Relaxed surfaces of Zr3Co5Si (P-3m1)

Miller indices refer to the conventional cell with roughly a = 4.9 Å, c = 11.6 Å. A slab's termination, or an adsorbate's site, needn't be the most stable one. Unless it was free, the lattice is the bulk crystal's, which may come from another functional.

A (0001) slab with Co12Zr10 beyond the crystal's formula (Co32Si4Zr22), relaxed in PBEsol:
58
Lattice="4.9126 0 0 0 8.5088 0 0 0 35.1321" pbc="T T F"
Zr 2.693 0.851 8.541
Zr 4.508 6.117 8.556
Zr 1.36 3.6 9.373
Co 3.798 3.553 9.801
Co 0.1 1.402 9.909
Co 2.434 5.802 9.918
Co 1.187 7.749 9.929
Co 3.698 7.876 9.99
Zr 2.449 1.429 11.382
Zr 4.884 5.634 11.408
Co 2.431 4.243 11.798
Co 0.03 0.026 11.874
Zr 4.898 2.815 12.243
Zr 2.438 7.097 12.309
Co 2.448 2.853 13.737
Co 1.243 4.941 13.743
Co 1.215 0.696 13.796
Co 3.705 0.698 13.775
Co 3.65 4.942 13.76
Co 4.906 7.115 13.766
Zr 0.002 2.843 15.137
Zr 2.457 7.087 15.17
Si 2.46 1.427 15.688
Si 0.002 5.668 15.666
Zr 0.003 0.004 16.164
Zr 2.461 4.257 16.161
Co 2.456 0 17.566
Co 1.223 2.131 17.567
Co 3.688 2.132 17.567
Co 0 4.254 17.566
Co 1.224 6.377 17.565
Co 3.689 6.378 17.565
Zr 2.452 4.252 18.971
Zr 4.91 8.505 18.968
Si 2.452 7.082 19.444
Si 4.91 2.841 19.466
Zr 2.455 1.422 19.962
Zr 4.911 5.665 19.995
Co 3.698 7.813 21.336
Co 0.007 1.394 21.366
Co 1.263 3.566 21.372
Co 3.67 3.568 21.389
Co 2.464 5.656 21.395
Co 1.208 7.811 21.357
Zr 2.475 1.411 22.823
Zr 0.015 5.694 22.889
Co 2.481 4.266 23.334
Co 4.882 8.483 23.258
Zr 0.029 2.875 23.724
Zr 2.463 7.079 23.75
Co 1.214 0.632 25.142
Co 3.725 0.76 25.203
Co 2.478 2.707 25.214
Co 4.813 7.107 25.223
Co 1.115 4.956 25.331
Zr 3.553 4.909 25.759
Zr 0.404 2.392 26.576
Zr 2.219 7.658 26.591

A (0001) slab with Co5Zr4 beyond the crystal's formula (Co15Si2Zr10), relaxed in PBEsol:
27
Lattice="4.9126 0 0 -2.4563 4.2544 0 0 0 31.3154" pbc="T T F"
Zr 0 2.836 7.637
Co 2.456 1.418 7.985
Zr 0 0 8.497
Co 2.456 0.032 9.916
Co 1.256 2.111 9.916
Co 3.657 2.111 9.916
Zr 0 0 11.32
Si 0 2.836 11.803
Zr 2.456 1.418 12.377
Co 0 1.393 13.715
Co -1.25 3.558 13.715
Co 1.25 3.558 13.715
Zr 2.456 1.418 15.257
Co 0 0 15.658
Zr 0 2.836 16.058
Co 1.207 0.697 17.601
Co 3.706 0.697 17.601
Co 2.456 2.861 17.601
Zr 0 2.836 18.939
Si 2.456 1.418 19.512
Zr 0 0 19.995
Co -1.2 2.143 21.4
Co 1.2 2.143 21.4
Co 0 4.222 21.4
Zr 0 0 22.818
Co 0 2.836 23.331
Zr 2.456 1.418 23.679

A (0001) slab with Co2SiZr3 beyond the crystal's formula (Co17Si4Zr12), relaxed in PBEsol:
33
Lattice="4.9126 0 0 -2.4563 4.2544 0 0 0 35.1321" pbc="T T F"
Zr 0 0 7.616
Si 0 2.836 7.902
Zr 2.456 1.418 8.632
Co 0 1.402 9.86
Co -1.242 3.554 9.86
Co 1.242 3.554 9.86
Zr 2.456 1.418 11.444
Co 0 0 11.826
Zr 0 2.836 12.25
Co 1.206 0.696 13.764
Co 3.706 0.696 13.764
Co 2.456 2.862 13.764
Zr 0 2.836 15.139
Si 2.456 1.418 15.677
Zr 0 0 16.167
Co 2.456 0 17.566
Co -1.228 2.127 17.566
Co 1.228 2.127 17.566
Zr 0 0 18.965
Si 0 2.836 19.455
Zr 2.456 1.418 19.993
Co 0 1.393 21.369
Co -1.25 3.558 21.369
Co 1.25 3.558 21.369
Zr 2.456 1.418 22.882
Co 0 0 23.306
Zr 0 2.836 23.688
Co 1.214 0.701 25.272
Co 3.699 0.701 25.272
Co 2.456 2.853 25.272
Zr 0 2.836 26.5
Si 2.456 1.418 27.23
Zr 0 0 27.516

A (0001) slab with Co4Si3Zr5 beyond the crystal's formula (Co9Si4Zr8), relaxed in PBEsol:
21
Lattice="4.9126 0 0 -2.4563 4.2544 0 0 0 27.3178" pbc="T T F"
Zr 2.456 1.418 7.541
Si 0 0 7.884
Zr 0 2.836 8.538
Co 1.225 0.707 9.819
Co 3.687 0.707 9.819
Co 2.456 2.839 9.819
Zr 0 2.836 11.279
Si 2.456 1.418 11.74
Zr 0 0 12.243
Co 2.456 0 13.659
Co -1.228 2.127 13.659
Co 1.228 2.127 13.659
Zr 0 0 15.075
Si 0 2.836 15.578
Zr 2.456 1.418 16.039
Co 0 1.415 17.499
Co -1.231 3.547 17.499
Co 1.231 3.547 17.499
Zr 2.456 1.418 18.78
Si 0 0 19.434
Zr 0 2.836 19.777

A (0001) slab with Co3Si2Zr4 beyond the crystal's formula (Co13Si4Zr10), relaxed in PBEsol:
27
Lattice="4.9126 0 0 -2.4563 4.2544 0 0 0 31.3154" pbc="T T F"
Zr 0 2.836 7.629
Si 2.456 1.418 7.949
Zr 0 0 8.627
Co 2.456 0.011 9.898
Co 1.237 2.122 9.898
Co 3.675 2.122 9.898
Zr 0 0 11.372
Si 0 2.836 11.785
Zr 2.456 1.418 12.336
Co 0 1.407 13.728
Co -1.238 3.551 13.728
Co 1.238 3.551 13.728
Zr 2.456 1.418 15.209
Co 0 0 15.658
Zr 0 2.836 16.106
Co 1.218 0.703 17.588
Co 3.694 0.703 17.588
Co 2.456 2.848 17.588
Zr 0 2.836 18.98
Si 2.456 1.418 19.531
Zr 0 0 19.944
Co -1.219 2.133 21.417
Co 1.219 2.133 21.417
Co 0 4.244 21.417
Zr 0 0 22.688
Si 0 2.836 23.367
Zr 2.456 1.418 23.686

A (0001) slab with CoSi3Zr3 beyond the crystal's formula (Co26Si8Zr18), relaxed in PBEsol:
52
Lattice="4.9126 0 0 0 8.5088 0 0 0 31.3154" pbc="T T F"
Zr 2.456 7.068 7.85
Si 2.456 1.365 8.028
Si 0 5.714 8.061
Zr 0 0.322 8.457
Zr 2.456 4.038 8.466
Co 2.456 0.007 9.939
Co 1.221 2.148 9.918
Co 3.691 2.148 9.918
Co 0 4.242 9.911
Co 1.221 6.379 9.948
Co 3.691 6.379 9.948
Zr 2.456 4.305 11.31
Zr 0 8.454 11.298
Si 0 2.827 11.813
Si 2.456 7.101 11.829
Zr 2.456 1.426 12.308
Zr 0 5.657 12.386
Co 0 1.395 13.713
Co 1.25 3.553 13.718
Co 3.662 3.553 13.718
Co 2.456 5.655 13.738
Co 1.216 7.812 13.732
Co 3.696 7.812 13.732
Zr 2.456 1.413 15.206
Zr 0 5.678 15.254
Co 0 0 15.658
Co 2.456 4.254 15.658
Zr 0 2.831 16.062
Zr 2.456 7.096 16.109
Co 1.216 0.697 17.583
Co 3.696 0.697 17.583
Co 2.456 2.854 17.577
Co 1.25 4.956 17.597
Co 3.662 4.956 17.597
Co 0 7.114 17.602
Zr 0 2.852 18.929
Zr 2.456 7.083 19.008
Si 2.456 1.408 19.486
Si 0 5.681 19.502
Zr 0 0.055 20.017
Zr 2.456 4.204 20.005
Co 1.221 2.129 21.367
Co 3.691 2.129 21.367
Co 0 4.267 21.404
Co 1.221 6.361 21.398
Co 3.691 6.361 21.398
Co 2.456 8.502 21.377
Zr 2.456 4.471 22.849
Zr 0 8.187 22.858
Si 0 2.794 23.255
Si 2.456 7.143 23.287
Zr 2.456 1.441 23.466
